Relaxed surfaces of Hf5B8Ga2 (P-6m2)

Miller indices refer to the conventional cell with roughly a = 3.1 Å, c = 20.8 Å. A slab's termination, or an adsorbate's site, needn't be the most stable one. Unless it was free, the lattice is the bulk crystal's, which may come from another functional.

A (10-15) slab (40 B, 10 Ga and 25 Hf atoms), relaxed in r2SCAN with the first 27 atoms held:
75
Lattice="3.1394 0 0 1.5697 24.8682 0 0 0 26.0909" pbc="T T F"
B 1.57 12.573 11.009
B 3.139 20.878 11.02
Ga 3.139 7.764 11.117
Hf 3.139 14.52 11.199
B 1.57 16.474 11.392
Hf 1.57 10.165 11.602
B 3.139 12.066 11.761
Ga 1.57 4.224 12.053
B 1.57 24.284 12.161
Hf 1.57 1.327 12.327
B 3.139 19.885 12.536
Hf 1.57 21.841 12.731
B 1.57 15.485 12.911
B 3.139 23.799 12.927
Hf 3.139 17.437 13.103
B 3.139 11.086 13.286
B 1.57 19.391 13.296
Ga 1.57 6.278 13.394
Hf 1.57 13.034 13.475
B 3.139 14.988 13.668
Hf 3.139 8.679 13.879
B 1.57 10.58 14.038
Ga 3.139 2.738 14.33
B 3.139 22.797 14.437
Hf 1.57 24.709 14.603
B 1.57 18.399 14.813
Hf 3.139 20.354 15.007
B 3.139 2.482 7.736
Hf 1.57 4.211 7.776
B 3.139 22.96 8.089
Hf 1.57 24.79 8.173
B 1.57 1.904 8.321
Ga 1.57 7.048 8.519
B 1.57 18.594 8.48
Hf 3.139 20.414 8.561
Ga 1.57 9.471 8.71
B 1.57 22.39 8.666
B 3.139 14.197 8.814
Hf 1.57 16.052 8.938
B 3.139 18.011 9.046
Hf 3.139 11.761 9.333
B 1.57 13.622 9.368
B 1.57 0.881 9.861
Ga 3.139 5.47 9.971
Hf 3.139 2.777 10.101
B 1.57 21.373 10.249
Hf 3.139 23.32 10.489
B 3.139 0.385 10.622
B 3.139 16.981 10.622
Hf 1.57 18.924 10.865
B 3.139 14.011 15.216
B 1.57 22.289 15.194
Hf 1.57 15.954 15.344
B 1.57 9.616 15.592
B 3.139 17.899 15.586
Ga 3.139 4.854 15.669
Hf 3.139 11.552 15.719
B 1.57 13.504 15.968
Hf 1.57 7.198 16.133
B 3.139 9.099 16.335
Ga 1.57 1.337 16.531
B 1.57 21.281 16.835
Hf 3.139 23.157 16.822
B 3.139 16.873 17.161
Hf 1.57 18.842 17.268
B 3.139 20.708 17.393
B 1.57 12.487 17.548
Ga 1.57 3.549 17.718
Hf 3.139 14.469 17.656
B 1.57 16.294 17.731
B 3.139 8.118 17.876
Hf 1.57 10.086 18.033
B 3.139 11.914 18.12
Hf 3.139 5.83 18.544
B 1.57 7.528 18.464

A (11-20) slab (56 B, 14 Ga and 35 Hf atoms), relaxed in r2SCAN:
105
Lattice="5.4375 0 0 0 20.8239 0 0 0 24.4181" pbc="T T F"
Hf 0.032 0 7.429
Hf 0.035 3.404 7.439
Hf 0.041 6.611 7.389
Hf 0.041 14.213 7.389
Hf 0.035 17.42 7.439
B 1.882 1.72 7.547
B 1.858 5.164 7.509
B 3.632 5.166 7.515
B 1.858 15.66 7.509
B 3.632 15.658 7.515
B 1.882 19.103 7.547
B 3.612 1.727 7.551
B 3.612 19.096 7.551
Ga 1.38 9.124 8.127
Ga 1.38 11.7 8.127
Hf 2.748 0 9.035
B 0.927 1.707 9.046
B 4.57 1.707 9.045
Hf 2.749 3.451 9.027
Hf 2.731 6.826 9.021
Hf 2.731 13.998 9.021
Hf 2.749 17.373 9.027
B 0.927 19.117 9.046
B 4.57 19.117 9.045
B 0.929 5.148 9.052
B 4.563 5.144 9.051
B 0.929 15.676 9.052
B 4.563 15.68 9.051
Ga 4.261 9.16 9.225
Ga 4.261 11.664 9.225
Hf 0.03 0 10.64
B 1.839 1.721 10.635
B 3.659 1.722 10.636
Hf 0.029 3.458 10.646
B 1.84 5.192 10.631
B 3.66 5.2 10.632
Hf 0.039 6.884 10.602
Hf 0.039 13.939 10.602
B 1.84 15.632 10.631
B 3.66 15.624 10.632
Hf 0.029 17.366 10.646
B 1.839 19.103 10.635
B 3.659 19.101 10.636
Ga 1.82 9.171 10.814
Ga 1.82 11.653 10.814
Hf 2.749 0 12.209
B 0.942 1.722 12.209
B 4.557 1.721 12.209
Hf 2.75 3.471 12.209
B 0.938 5.212 12.209
B 4.565 5.194 12.209
Hf 2.77 6.876 12.209
Ga 4.547 9.181 12.209
Ga 4.547 11.643 12.209
Hf 2.77 13.948 12.209
B 0.938 15.612 12.209
B 4.565 15.63 12.209
Hf 2.75 17.352 12.209
B 0.942 19.102 12.209
B 4.557 19.103 12.209
Ga 1.82 9.171 13.604
Ga 1.82 11.653 13.604
Hf 0.03 0 13.778
B 1.839 1.721 13.783
B 3.659 1.722 13.782
Hf 0.029 3.458 13.772
B 1.84 5.192 13.787
B 3.66 5.2 13.786
Hf 0.039 6.884 13.816
Hf 0.039 13.939 13.816
B 1.84 15.632 13.787
B 3.66 15.624 13.786
Hf 0.029 17.366 13.772
B 1.839 19.103 13.783
B 3.659 19.101 13.782
Ga 4.261 9.16 15.193
Ga 4.261 11.664 15.193
Hf 2.748 0 15.383
B 0.927 1.707 15.372
B 4.57 1.707 15.373
Hf 2.749 3.451 15.391
B 0.929 5.148 15.366
B 4.563 5.144 15.367
Hf 2.731 6.826 15.397
Hf 2.731 13.998 15.397
B 0.929 15.676 15.366
B 4.563 15.68 15.367
Hf 2.749 17.373 15.391
B 0.927 19.117 15.372
B 4.57 19.117 15.373
Ga 1.38 9.124 16.292
Ga 1.38 11.7 16.292
B 1.882 1.72 16.871
B 3.612 1.727 16.867
B 1.858 5.164 16.909
B 3.632 5.166 16.903
B 1.858 15.66 16.909
B 3.632 15.658 16.903
B 1.882 19.103 16.871
B 3.612 19.096 16.867
Hf 0.032 0 16.989
Hf 0.035 3.404 16.979
Hf 0.041 6.611 17.029
Hf 0.041 14.213 17.029
Hf 0.035 17.42 16.979

A (10-14) slab (40 B, 10 Ga and 25 Hf atoms), relaxed in r2SCAN with the first 27 atoms held:
75
Lattice="3.1394 0 0 0 23.4926 0 0 0 27.8823" pbc="T T F"
Ga 0 6.464 11.767
B 1.57 1.689 12.34
Hf 0 3.608 12.32
B 1.57 13.414 12.329
Hf 0 15.37 12.329
B 1.57 17.334 12.331
Ga 0 8.638 12.902
B 0 1.281 13.15
B 0 12.982 13.126
B 0 20.84 13.14
Hf 1.57 22.805 13.144
Hf 1.57 11.075 13.153
B 1.57 16.496 13.939
Hf 0 18.458 13.941
B 1.57 20.422 13.944
Ga 1.57 5.206 14.177
Hf 1.57 2.349 14.73
B 0 12.155 14.739
Hf 1.57 14.112 14.738
B 0 16.075 14.741
B 0 0.43 14.75
Ga 1.57 7.379 15.312
B 1.57 11.724 15.536
B 1.57 19.581 15.55
B 1.57 0.022 15.559
Hf 0 9.817 15.562
Hf 0 21.546 15.554
Hf 0 5.952 7.45
B 1.57 4.264 7.625
Hf 1.57 1.793 8.329
B 0 3.747 8.273
B 0 23.453 8.413
B 1.57 22.942 9.043
Hf 0 20.962 9.125
Ga 1.57 7.664 9.247
B 1.57 19.141 9.223
B 0 18.618 9.846
B 0 2.929 9.911
Hf 1.57 4.865 9.937
Hf 1.57 16.647 9.931
B 0 14.775 9.993
Ga 1.57 9.79 10.593
B 1.57 14.268 10.617
B 1.57 2.515 10.716
B 1.57 22.087 10.71
Hf 0 0.561 10.769
Hf 0 12.394 10.762
B 0 17.755 11.513
B 0 21.66 11.51
Hf 1.57 19.712 11.567
Ga 0 4.121 16.267
Hf 1.57 17.2 16.313
B 0 15.255 16.372
B 0 19.157 16.367
Hf 0 12.86 17.116
Hf 0 1.02 17.163
B 1.57 10.92 17.181
B 1.57 14.825 17.169
B 1.57 22.621 17.277
Ga 0 6.288 17.535
B 0 22.098 17.893
Hf 1.57 8.568 17.987
B 0 10.488 17.976
B 0 18.288 18.031
Hf 1.57 20.254 17.953
Ga 1.57 3.096 18.352
B 1.57 17.765 18.655
B 1.57 13.977 18.84
Hf 0 15.949 18.758
B 0 13.467 19.467
Ga 1.57 5.319 19.598
B 0 9.688 19.625
Hf 1.57 11.644 19.563
B 1.57 9.172 20.28
Hf 0 7.493 20.518

A (10-15) slab (40 B, 10 Ga and 25 Hf atoms), relaxed in r2SCAN with the first 27 atoms held:
75
Lattice="3.1394 0 0 1.5697 24.8682 0 0 0 26.2755" pbc="T T F"
Ga 1.57 9.25 11.009
Hf 1.57 16.006 11.091
B 3.139 17.96 11.284
Hf 3.139 11.651 11.495
B 1.57 13.552 11.653
Ga 3.139 5.71 11.946
B 1.57 0.902 12.053
Hf 3.139 2.813 12.219
B 1.57 21.371 12.429
Hf 3.139 23.327 12.623
B 3.139 0.417 12.819
B 3.139 16.971 12.803
Hf 1.57 18.923 12.995
B 1.57 12.573 13.178
B 3.139 20.878 13.189
Ga 3.139 7.764 13.286
Hf 3.139 14.52 13.368
B 1.57 16.474 13.561
Hf 1.57 10.165 13.771
B 3.139 12.066 13.93
Ga 1.57 4.224 14.222
B 1.57 24.284 14.33
Hf 1.57 1.327 14.496
B 3.139 19.885 14.705
Hf 1.57 21.841 14.9
B 1.57 15.485 15.08
B 3.139 23.799 15.096
B 1.57 3.939 7.615
Hf 3.139 5.637 7.623
B 1.57 24.436 7.978
Hf 1.57 1.401 8.076
B 3.139 3.36 8.206
B 3.139 20.066 8.364
Hf 1.57 21.886 8.444
B 3.139 23.866 8.554
B 1.57 15.645 8.712
Hf 3.139 17.514 8.828
Ga 3.139 10.769 8.863
B 1.57 19.481 8.931
Hf 1.57 13.191 9.21
B 3.139 15.081 9.288
Ga 1.57 7.167 9.624
B 3.139 2.377 9.756
Hf 1.57 4.3 9.983
B 3.139 22.852 10.131
Hf 1.57 24.803 10.38
B 1.57 1.886 10.519
B 1.57 18.46 10.511
Hf 3.139 20.404 10.754
B 3.139 14.076 10.897
B 1.57 22.348 10.885
Hf 3.139 17.434 15.229
Ga 1.57 6.396 15.474
B 3.139 11.104 15.485
B 1.57 19.378 15.474
Hf 1.57 13.04 15.609
B 3.139 14.988 15.845
Hf 3.139 8.687 16.05
Ga 3.139 3.093 16.214
B 1.57 10.597 16.231
B 3.139 22.72 16.718
Hf 1.57 24.582 16.791
B 1.57 18.349 17.047
Hf 3.139 20.303 17.156
B 1.57 22.146 17.279
B 3.139 13.984 17.429
Hf 1.57 15.95 17.536
Ga 3.139 5.23 17.56
B 3.139 17.766 17.615
Ga 1.57 1.752 17.806
B 1.57 9.639 17.787
Hf 3.139 11.595 17.924
B 1.57 13.417 18.005
B 3.139 9.069 18.386
Hf 1.57 7.378 18.489

A (10-13) slab (40 B, 10 Ga and 25 Hf atoms), relaxed in r2SCAN with the first 38 atoms held:
75
Lattice="3.1394 0 0 1.5697 22.3642 0 0 0 29.999" pbc="T T F"
B 3.139 13.858 12.128
B 1.57 21.342 12.139
Hf 3.139 4.451 12.336
Hf 3.139 19.39 12.348
Ga 3.139 9.514 12.373
Hf 1.57 11.964 12.359
B 1.57 2.545 12.563
B 1.57 17.439 12.557
B 3.139 2.227 13.412
B 3.139 17.106 13.4
Hf 1.57 0.269 13.618
Hf 1.57 15.154 13.609
B 3.139 13.209 13.82
B 1.57 20.679 13.826
Ga 1.57 6.24 14.01
B 1.57 12.866 14.659
B 3.139 20.351 14.671
Hf 1.57 3.459 14.868
Ga 1.57 8.523 14.904
Hf 3.139 10.973 14.891
Hf 1.57 18.398 14.879
B 3.139 1.553 15.095
B 3.139 16.447 15.088
B 1.57 1.235 15.943
B 1.57 16.115 15.932
Hf 3.139 14.163 16.14
Hf 1.57 21.642 16.15
B 1.57 12.217 16.352
B 3.139 19.688 16.358
Ga 3.139 5.248 16.542
B 3.139 11.875 17.191
B 1.57 19.359 17.202
Hf 3.139 2.467 17.399
Ga 3.139 7.531 17.436
Hf 1.57 9.981 17.422
Hf 3.139 17.406 17.411
B 1.57 0.562 17.626
B 1.57 15.456 17.62
B 1.57 4.378 7.799
B 3.139 4.186 8.264
Hf 1.57 2.144 8.561
B 3.139 0.352 8.86
B 3.139 22.303 9.543
Hf 1.57 5.419 9.827
Hf 1.57 20.354 9.814
B 3.139 3.514 10.015
B 3.139 18.553 10.099
B 1.57 18.095 10.785
B 1.57 3.188 10.861
Hf 3.139 1.258 11.118
Hf 3.139 16.132 11.098
B 3.139 21.655 11.282
B 1.57 14.278 11.388
Ga 3.139 7.193 11.566
B 3.139 0.226 18.469
B 3.139 15.135 18.477
Hf 1.57 13.174 18.637
Hf 3.139 20.609 18.657
Ga 1.57 4.346 18.816
B 3.139 11.252 18.912
B 1.57 18.694 18.964
B 1.57 10.911 19.749
B 3.139 18.251 19.657
Ga 1.57 6.668 19.782
Hf 1.57 1.53 19.871
Hf 1.57 16.427 19.938
Hf 3.139 8.999 19.971
B 3.139 14.476 20.23
B 1.57 14.04 20.907
Ga 3.139 3.6 21.013
Hf 3.139 12.236 21.201
B 1.57 10.298 21.47
Ga 3.139 5.948 22
B 3.139 9.865 22.18
Hf 1.57 8.23 22.622

A (11-21) slab (56 B, 14 Ga and 35 Hf atoms), relaxed in r2SCAN with the first 40 atoms held:
105
Lattice="5.4375 0 0 2.7188 20.8829 0 0 0 25.7856" pbc="T T F"
Hf 5.438 17.055 10.888
B 3.625 18.792 11.019
B 7.25 18.794 11.019
Hf 5.438 20.529 11.15
B 0.906 1.383 11.281
B 4.531 1.381 11.281
Hf 2.719 3.12 11.412
B 4.531 4.849 11.542
B 0.906 4.862 11.543
Hf 2.719 6.536 11.669
Ga 4.531 8.806 11.84
Ga 4.531 11.251 12.025
Hf 2.719 13.521 12.196
B 4.531 15.208 12.323
B 6.344 15.195 12.322
Hf 2.719 16.937 12.453
B 4.531 18.676 12.584
B 6.344 18.674 12.584
Hf 2.719 20.411 12.715
B 1.813 1.263 12.846
B 3.625 1.265 12.846
Hf 5.438 3.002 12.977
B 1.813 4.731 13.107
B 3.625 4.744 13.108
Hf 5.438 6.418 13.234
Ga 1.813 8.688 13.406
Ga 1.813 11.133 13.59
Hf 5.438 13.403 13.761
B 3.625 15.077 13.887
B 7.25 15.09 13.888
Hf 5.438 16.819 14.018
B 3.625 18.556 14.149
B 7.25 18.558 14.15
Hf 5.438 20.293 14.28
B 0.906 1.147 14.411
B 4.531 1.145 14.411
Hf 2.719 2.884 14.542
B 0.906 4.626 14.674
B 4.531 4.613 14.673
Hf 2.719 6.3 14.8
Hf 5.408 14.153 7.45
B 7.266 15.539 7.657
B 3.599 15.551 7.662
Hf 5.437 17.356 7.723
B 3.584 19.03 7.941
B 7.289 19.03 7.941
Hf 5.444 20.767 7.959
B 0.862 1.608 8.207
B 4.576 1.605 8.206
Hf 2.732 3.31 8.224
B 4.557 5.05 8.435
B 0.888 5.064 8.425
Hf 2.747 6.531 8.421
Ga 4.321 9.008 8.928
Ga 4.763 11.501 9.028
Hf 2.71 13.798 9.061
B 4.527 15.501 9.191
B 6.335 15.492 9.186
Hf 2.714 17.186 9.274
B 4.539 18.936 9.436
B 6.334 18.934 9.438
Hf 2.719 20.646 9.552
B 1.823 1.481 9.691
B 3.617 1.482 9.694
Hf 5.439 3.232 9.809
B 1.817 4.925 9.958
B 3.622 4.939 9.969
Hf 5.431 6.613 10.056
Ga 1.661 8.886 10.067
Ga 1.73 11.332 10.596
Hf 5.447 13.673 10.607
B 3.62 15.321 10.756
B 7.249 15.335 10.754
Ga 4.399 11.053 14.629
Ga 4.472 8.561 14.834
Hf 2.717 13.304 15.442
B 4.53 15.011 15.473
B 6.334 15.007 15.475
Hf 2.713 16.714 15.621
B 4.538 18.461 15.737
B 6.333 18.459 15.735
Hf 2.717 20.173 15.871
B 1.82 1.003 15.994
B 3.614 1.003 15.993
Hf 5.435 2.751 16.144
B 1.808 4.447 16.247
B 3.611 4.45 16.244
Ga 1.477 8.489 16.332
Ga 6.685 11.027 16.344
Hf 5.408 6.123 16.407
B 3.59 14.91 17.001
B 7.261 14.905 17.012
Hf 5.411 13.443 17.082
Ga 3.854 10.892 17.159
Hf 5.435 16.642 17.209
B 3.578 18.34 17.221
B 7.29 18.338 17.226
Ga 3.932 8.303 17.443
B 0.858 0.907 17.483
B 4.57 0.901 17.486
Hf 5.439 20.053 17.47
Hf 2.719 2.579 17.718
B 0.873 4.349 17.781
B 4.54 4.343 17.784
Hf 2.719 5.768 18.02

A (11-22) slab (56 B, 14 Ga and 35 Hf atoms), relaxed in r2SCAN with the first 41 atoms held:
105
Lattice="5.4375 0 0 0 21.0592 0 0 0 26.3729" pbc="T T F"
Hf 2.719 6.13 11.112
Hf 0 16.678 11.115
B 1.813 18.403 11.375
B 3.625 18.401 11.375
Ga 4.531 8.381 11.452
Hf 0 20.123 11.634
Ga 4.531 10.806 11.817
B 1.813 0.785 11.894
B 3.625 0.787 11.894
Hf 0 2.509 12.154
Hf 2.719 13.057 12.156
B 1.813 4.224 12.412
B 3.625 4.237 12.414
B 0.906 14.716 12.407
B 4.531 14.73 12.409
Hf 0 5.896 12.664
Hf 2.719 16.444 12.667
B 0.906 18.167 12.927
B 4.531 18.169 12.927
Ga 1.813 8.147 13.004
Hf 2.719 19.889 13.186
B 0.906 0.553 13.446
B 4.531 0.551 13.446
Ga 1.813 10.572 13.369
Hf 2.719 2.275 13.706
Hf 0 12.823 13.709
B 0.906 4.003 13.966
B 4.531 3.99 13.964
B 1.813 14.496 13.961
B 3.625 14.482 13.959
Hf 2.719 5.662 14.216
Hf 0 16.21 14.219
B 1.813 17.935 14.479
B 3.625 17.933 14.479
Ga 4.531 7.913 14.556
Hf 0 19.655 14.739
Ga 4.531 10.338 14.921
B 1.813 0.317 14.998
B 3.625 0.319 14.998
Hf 0 2.041 15.258
Hf 2.719 12.589 15.261
Hf 5.408 14.092 7.45
B 1.824 15.474 7.758
B 3.603 15.482 7.763
Hf 0.003 17.253 7.969
B 1.852 18.895 8.325
B 3.584 18.89 8.322
Hf 0.004 20.62 8.472
Ga 4.306 11.45 8.709
B 1.857 1.262 8.849
B 3.582 1.261 8.848
Hf 0.009 2.974 8.997
Hf 2.704 13.641 9.026
Ga 5.243 9.235 9.051
B 1.847 4.712 9.348
B 3.613 4.716 9.346
B 0.896 15.278 9.291
B 4.527 15.29 9.295
Hf 0.023 6.224 9.448
Hf 2.714 16.954 9.518
B 0.897 18.677 9.809
B 4.539 18.677 9.808
Ga 1.754 11.135 9.949
Hf 2.719 20.375 10.053
Ga 2.008 8.61 10.194
B 0.898 1.017 10.319
B 4.542 1.017 10.316
Hf 2.721 2.762 10.561
Hf 0.014 13.358 10.575
B 4.541 4.443 10.843
B 0.905 4.456 10.849
B 3.622 14.979 10.85
B 1.811 14.989 10.851
B 1.811 3.73 15.522
B 3.622 3.74 15.523
B 0.905 14.263 15.524
B 4.541 14.276 15.53
Hf 0.014 5.361 15.798
Hf 2.721 15.957 15.812
B 0.898 17.702 16.054
B 4.542 17.702 16.057
Ga 2.008 10.11 16.179
Hf 2.719 19.403 16.32
Ga 1.754 7.584 16.424
B 0.897 0.042 16.564
B 4.539 0.042 16.565
Hf 2.714 1.765 16.855
Hf 0.023 12.495 16.925
B 1.847 14.007 17.025
B 3.613 14.003 17.027
B 0.896 3.441 17.082
B 4.527 3.429 17.078
Hf 2.704 5.078 17.347
Ga 5.243 9.484 17.322
Hf 0.009 15.745 17.376
B 1.857 17.457 17.524
B 3.582 17.458 17.525
Ga 4.306 7.269 17.664
Hf 0.004 19.159 17.901
B 1.852 20.884 18.048
B 3.584 20.888 18.051
Hf 0.003 1.467 18.404
B 1.824 3.245 18.615
B 3.603 3.237 18.61
Hf 5.408 4.627 18.922

A (11-24) slab (56 B, 14 Ga and 35 Hf atoms), relaxed in r2SCAN with the first 37 atoms held:
105
Lattice="5.4375 0 0 0 21.7498 0 0 0 25.0229" pbc="T T F"
Ga 4.531 8.342 10.655
B 1.813 4.09 11.012
B 3.625 4.102 11.016
B 1.813 14.942 11.005
B 3.625 14.929 11.001
Hf 2.719 20.39 11.009
Ga 4.531 10.689 11.363
B 0.906 0.309 11.512
B 4.531 0.307 11.511
Hf 0 5.709 11.5
Hf 0 16.602 11.506
Hf 2.719 1.976 12.014
Hf 2.719 12.869 12.02
B 1.813 18.271 12.009
B 3.625 18.269 12.009
Ga 1.813 7.889 12.158
B 0.906 3.649 12.519
B 4.531 3.636 12.515
B 0.906 14.476 12.504
B 4.531 14.488 12.508
Hf 0 19.937 12.511
Ga 1.813 10.236 12.865
Hf 2.719 5.256 13.003
Hf 2.719 16.149 13.009
B 1.813 21.603 13.014
B 3.625 21.605 13.014
Hf 0 1.523 13.517
Hf 0 12.416 13.523
B 0.906 17.816 13.511
B 4.531 17.818 13.512
Ga 4.531 7.435 13.66
B 1.813 3.183 14.018
B 3.625 3.196 14.022
B 1.813 14.035 14.011
B 3.625 14.023 14.007
Hf 2.719 19.484 14.014
Ga 4.531 9.783 14.368
Hf 5.406 14.522 7.516
Hf 0.009 3.4 7.584
B 0.785 19.691 7.689
B 4.651 19.691 7.687
B 1.835 4.925 8.025
B 3.635 4.939 8.023
B 1.825 15.857 8.019
B 3.605 15.863 8.027
Hf 2.72 21.345 8.011
Hf 0.03 6.494 8.381
Ga 5.254 9.522 8.409
Ga 4.342 11.768 8.353
Hf 0.004 17.537 8.436
B 0.882 1.301 8.544
B 4.562 1.301 8.54
B 1.838 19.209 8.939
B 3.6 19.209 8.94
Hf 2.724 2.878 8.983
Hf 2.706 13.864 9.002
Ga 2.031 8.699 9.368
B 0.905 4.542 9.52
B 4.55 4.529 9.514
B 0.901 15.434 9.514
B 4.523 15.443 9.519
Hf 0 20.939 9.508
Ga 1.795 11.231 9.619
Hf 2.735 6.128 9.925
B 1.816 0.772 9.992
B 3.624 0.774 9.993
Hf 2.715 17.076 9.961
Hf 0.001 2.443 10.539
Hf 0.017 13.367 10.505
B 0.899 18.746 10.493
B 4.538 18.745 10.491
Hf 0.017 4.757 14.518
Hf 0.001 15.682 14.484
B 0.899 21.129 14.53
B 4.538 21.13 14.532
B 1.816 17.353 15.031
B 3.624 17.351 15.03
Hf 2.715 1.049 15.062
Hf 2.735 11.997 15.098
Ga 1.795 6.894 15.404
B 0.901 2.691 15.509
B 4.523 2.682 15.504
B 0.905 13.582 15.503
B 4.55 13.595 15.509
Hf 0 18.935 15.515
Ga 2.031 9.426 15.655
Hf 2.706 4.261 16.021
Hf 2.724 15.247 16.04
B 1.838 20.666 16.084
B 3.6 20.665 16.083
B 0.882 16.823 16.479
B 4.562 16.824 16.483
Hf 0.004 0.587 16.587
Ga 5.254 8.603 16.614
Hf 0.03 11.63 16.642
Ga 4.342 6.357 16.67
B 1.825 2.267 17.003
B 3.605 2.262 16.995
B 1.835 13.2 16.998
B 3.635 13.186 16.999
Hf 2.72 18.529 17.012
B 0.785 20.184 17.334
B 4.651 20.184 17.336
Hf 0.009 14.725 17.439
Hf 5.406 3.603 17.507

A (11-21) slab (56 B, 14 Ga and 35 Hf atoms), relaxed in r2SCAN with the first 41 atoms held:
105
Lattice="5.4375 0 0 2.7188 20.8829 0 0 0 25.7724" pbc="T T F"
B 3.625 15.313 10.928
B 7.25 15.326 10.929
Hf 5.438 17.055 11.059
B 3.625 18.792 11.19
B 7.25 18.794 11.19
Hf 5.438 20.529 11.321
B 0.906 1.383 11.452
B 4.531 1.381 11.452
Hf 2.719 3.12 11.583
B 4.531 4.849 11.713
B 0.906 4.862 11.714
Hf 2.719 6.536 11.84
Ga 4.531 8.806 12.011
Ga 4.531 11.251 12.196
Hf 2.719 13.521 12.367
B 4.531 15.208 12.494
B 6.344 15.195 12.493
Hf 2.719 16.937 12.624
B 4.531 18.676 12.755
B 6.344 18.674 12.755
Hf 2.719 20.411 12.886
B 1.813 1.263 13.017
B 3.625 1.265 13.017
Hf 5.438 3.002 13.148
B 1.813 4.731 13.278
B 3.625 4.744 13.279
Hf 5.438 6.418 13.406
Ga 1.813 8.688 13.577
Ga 1.813 11.133 13.761
Hf 5.438 13.403 13.932
B 3.625 15.077 14.058
B 7.25 15.09 14.059
Hf 5.438 16.819 14.19
B 3.625 18.556 14.32
B 7.25 18.558 14.321
Hf 5.438 20.293 14.451
B 0.906 1.147 14.582
B 4.531 1.145 14.582
Hf 2.719 2.884 14.713
B 0.906 4.626 14.845
B 4.531 4.613 14.844
Hf 5.418 14.162 7.589
B 3.592 15.59 7.82
B 7.259 15.59 7.811
Hf 5.437 17.364 7.88
B 3.581 19.036 8.116
B 7.291 19.04 8.114
Hf 5.437 20.772 8.129
B 0.862 1.606 8.378
B 4.575 1.601 8.377
Hf 2.723 3.304 8.395
Ga 6.553 11.692 8.424
B 4.548 5.046 8.6
B 0.886 5.051 8.597
Hf 2.731 6.516 8.586
Ga 4.086 11.453 8.961
Ga 4.308 8.965 9.225
Hf 2.703 13.836 9.201
B 4.529 15.503 9.353
B 6.332 15.502 9.352
Hf 2.716 17.194 9.455
B 4.539 18.939 9.606
B 6.334 18.937 9.607
Hf 2.717 20.649 9.729
B 1.821 1.48 9.864
B 3.616 1.48 9.865
Hf 5.437 3.23 9.978
B 1.814 4.921 10.131
B 3.616 4.935 10.14
Hf 5.426 6.604 10.217
Ga 1.587 8.875 10.35
Hf 5.44 13.657 10.767
Ga 1.913 11.303 10.91
Ga 4.631 8.636 14.863
Hf 2.722 6.282 15.006
Ga 4.306 11.064 15.422
Hf 2.707 13.335 15.555
B 4.532 15.018 15.641
B 6.335 15.004 15.633
Hf 2.719 16.709 15.794
B 4.54 18.459 15.909
B 6.335 18.459 15.907
Hf 2.717 20.173 16.044
B 1.821 1 16.166
B 3.615 1.002 16.166
Hf 5.435 2.745 16.318
B 1.81 4.436 16.419
B 3.613 4.437 16.42
Ga 1.589 10.974 16.547
Hf 5.422 6.103 16.571
Ga 1.367 8.486 16.811
Hf 5.45 13.423 17.186
B 3.604 14.888 17.176
B 7.266 14.893 17.172
Ga 3.834 8.247 17.348
Hf 5.442 16.635 17.377
B 3.581 18.333 17.394
B 7.294 18.338 17.395
Hf 5.437 20.05 17.643
B 0.863 0.903 17.656
B 4.572 0.899 17.658
Hf 2.718 2.575 17.892
B 0.873 4.349 17.952
B 4.54 4.349 17.961
Hf 2.7 5.777 18.184

A (11-23) slab (56 B, 14 Ga and 35 Hf atoms), relaxed in r2SCAN with the first 43 atoms held:
105
Lattice="5.4375 0 0 2.7188 21.3497 0 0 0 27.2342" pbc="T T F"
Ga 4.531 10.313 11.591
B 1.813 3.705 11.706
B 3.625 3.717 11.709
B 3.625 17.919 11.702
B 7.25 17.921 11.702
Hf 5.438 5.355 12.079
Hf 2.719 12.533 12.093
Hf 5.438 19.619 12.086
B 4.531 14.183 12.466
B 6.344 14.17 12.463
B 3.625 21.318 12.47
B 7.25 21.316 12.47
Ga 1.813 7.575 12.581
Hf 2.719 15.875 12.849
Hf 2.719 1.667 12.854
Ga 1.813 9.966 13.122
B 0.906 3.371 13.24
B 4.531 3.358 13.237
B 4.531 17.575 13.233
B 6.344 17.573 13.233
Hf 2.719 5.008 13.61
Hf 5.438 12.187 13.624
Hf 2.719 19.272 13.617
B 1.813 13.837 13.997
B 3.625 13.824 13.994
B 4.531 20.97 14.001
B 6.344 20.972 14.001
Ga 4.531 7.229 14.112
Hf 5.438 1.32 14.385
Hf 5.438 15.528 14.38
Ga 4.531 9.62 14.653
B 1.813 3.012 14.768
B 3.625 3.025 14.771
B 3.625 17.227 14.764
B 7.25 17.229 14.764
Hf 5.438 4.662 15.141
Hf 5.438 18.926 15.148
Hf 2.719 11.841 15.155
B 4.531 13.49 15.528
B 6.344 13.478 15.525
B 3.625 20.625 15.532
B 7.25 20.623 15.532
Ga 1.813 6.882 15.643
Hf 5.398 13.92 7.491
B 3.595 15.286 7.885
B 7.244 15.28 7.886
Hf 5.432 17.048 8.223
B 3.58 18.64 8.692
B 7.283 18.646 8.694
Ga 4.144 11.069 8.969
Hf 2.684 13.38 9.007
Hf 5.44 20.357 8.971
B 4.518 14.991 9.409
B 6.322 14.987 9.405
B 0.861 0.666 9.47
B 4.575 0.669 9.469
Hf 2.725 2.372 9.75
Ga 1.565 10.847 9.706
Hf 2.708 16.63 9.745
B 0.894 4.076 10.222
B 4.561 4.067 10.222
B 4.535 18.32 10.161
B 6.332 18.321 10.162
Ga 2.535 8.673 10.298
Hf 2.744 5.571 10.429
Hf 5.436 12.961 10.527
Hf 2.718 19.991 10.527
B 1.823 0.318 10.916
B 3.615 0.319 10.918
B 3.615 14.566 10.933
B 7.244 14.57 10.935
Hf 5.438 2.04 11.285
Ga 4.697 7.821 11.334
Hf 5.432 16.251 11.331
Hf 2.714 0.944 15.904
Ga 1.978 9.374 15.901
Hf 2.719 15.155 15.949
B 0.897 2.629 16.301
B 4.525 2.625 16.299
B 4.542 16.877 16.319
B 6.334 16.876 16.317
Hf 2.717 4.234 16.707
Hf 2.718 18.553 16.707
Hf 5.463 11.624 16.806
Ga 5.254 8.522 16.937
B 1.842 13.128 17.012
B 3.613 13.119 17.013
B 4.535 20.224 17.073
B 6.332 20.224 17.072
Hf 5.427 0.565 17.49
Ga 4.284 6.348 17.528
Hf 5.444 14.823 17.485
B 1.799 2.204 17.826
B 3.603 2.208 17.83
B 3.58 16.529 17.765
B 7.294 16.526 17.765
Hf 5.403 3.815 18.227
Ga 1.425 6.126 18.265
Hf 5.44 18.188 18.263
B 3.58 19.904 18.543
B 7.283 19.899 18.54
Hf 2.713 0.147 19.011
B 0.876 1.909 19.35
B 4.526 1.915 19.349
Hf 2.68 3.275 19.743
